Relaxed crystal structures

PmMg (Pm-3m), relaxed in r2SCAN:
{"group": "Pm-3m", "cell": {"a": 3.87}, "sites": [["Pm", "1a", 0, 0, 0], ["Mg", "1b", 0.5, 0.5, 0.5]]}

SrMg5Sn2 (Immm), relaxed in r2SCAN:
{"group": "Immm", "cell": {"a": 4.53, "b": 8.484, "c": 11.035}, "sites": [["Sr", "2a", 0, 0, 0], ["Mg", "2d", 0.5, 0, 0.5], ["Mg", "8l", 0, 0.181, 0.3557], ["Sn", "4j", 0.5, 0, 0.2384]]}

LiMg3Pb2 (Ibam), relaxed in r2SCAN:
{"group": "Ibam", "cell": {"a": 6.093, "b": 15.216, "c": 6.127}, "sites": [["Li", "4a", 0, 0, 0.25], ["Mg", "4b", 0.5, 0, 0.25], ["Mg", "8j", 0.2422, 0.3246, 0], ["Pb", "8j", 0.2389, 0.1317, 0]]}

LiMg3Pb2 (Pn-3m), relaxed in r2SCAN:
{"group": "Pn-3m", "origin": 1, "cell": {"a": 6.801}, "sites": [["Li", "2a", 0, 0, 0], ["Mg", "6d", 0, 0.5, 0.5], ["Pb", "4b", 0.25, 0.25, 0.25]]}

La3Mg7Tl4 (C2/m), relaxed in r2SCAN:
{"group": "C2/m", "cell": {"a": 17.78, "b": 4.785, "c": 10.714, "beta": 125.74}, "sites": [["La", "2a", 0, 0, 0], ["La", "4i", 0.3022, 0, 0.2987], ["Mg", "2c", 0, 0, 0.5], ["Mg", "4i", 0.1578, 0, 0.429], ["Mg", "4i", 0.328, 0, 0.9811], ["Mg", "4i", 0.4947, 0, 0.6916], ["Tl", "4i", 0.1267, 0, 0.8441], ["Tl", "4i", 0.3498, 0, 0.7368]]}

La3Mg7Tl4 (Immm), relaxed in r2SCAN:
{"group": "Immm", "cell": {"a": 4.818, "b": 10.97, "c": 14.212}, "sites": [["La", "2a", 0, 0, 0], ["La", "4i", 0, 0, 0.2903], ["Mg", "2d", 0.5, 0, 0.5], ["Mg", "4h", 0, 0.1851, 0.5], ["Mg", "8l", 0, 0.2808, 0.1461], ["Tl", "8l", 0, 0.3626, 0.3468]]}

LaMg3Ga2 (C2/m), relaxed in r2SCAN:
{"group": "C2/m", "cell": {"a": 16.501, "b": 4.488, "c": 8.307, "beta": 116.56}, "sites": [["La", "4i", 0.1465, 0, 0.0683], ["Mg", "4i", 0.0427, 0, 0.3691], ["Mg", "4i", 0.3157, 0, 0.5493], ["Mg", "4i", 0.3983, 0, 0.2985], ["Ga", "4i", 0.2, 0, 0.7128], ["Ga", "4i", 0.4834, 0, 0.842]]}

LaMg3Ga2 (P6/mmm), relaxed in r2SCAN:
{"group": "P6/mmm", "cell": {"a": 6.012, "c": 4.418}, "sites": [["La", "1a", 0, 0, 0], ["Ga", "2c", "1/3", "2/3", 0], ["Mg", "3g", 0.5, 0, 0.5]]}

LaMg3Ga2 (Cmmm), relaxed in r2SCAN:
{"group": "Cmmm", "cell": {"a": 6.056, "b": 10.537, "c": 8.68}, "sites": [["La", "2a", 0, 0, 0], ["La", "2d", 0, 0, 0.5], ["Ga", "4i", 0, 0.3691, 0], ["Ga", "4j", 0, 0.3033, 0.5], ["Mg", "4l", 0, 0.5, 0.2791], ["Mg", "8m", 0.25, 0.25, 0.2342]]}
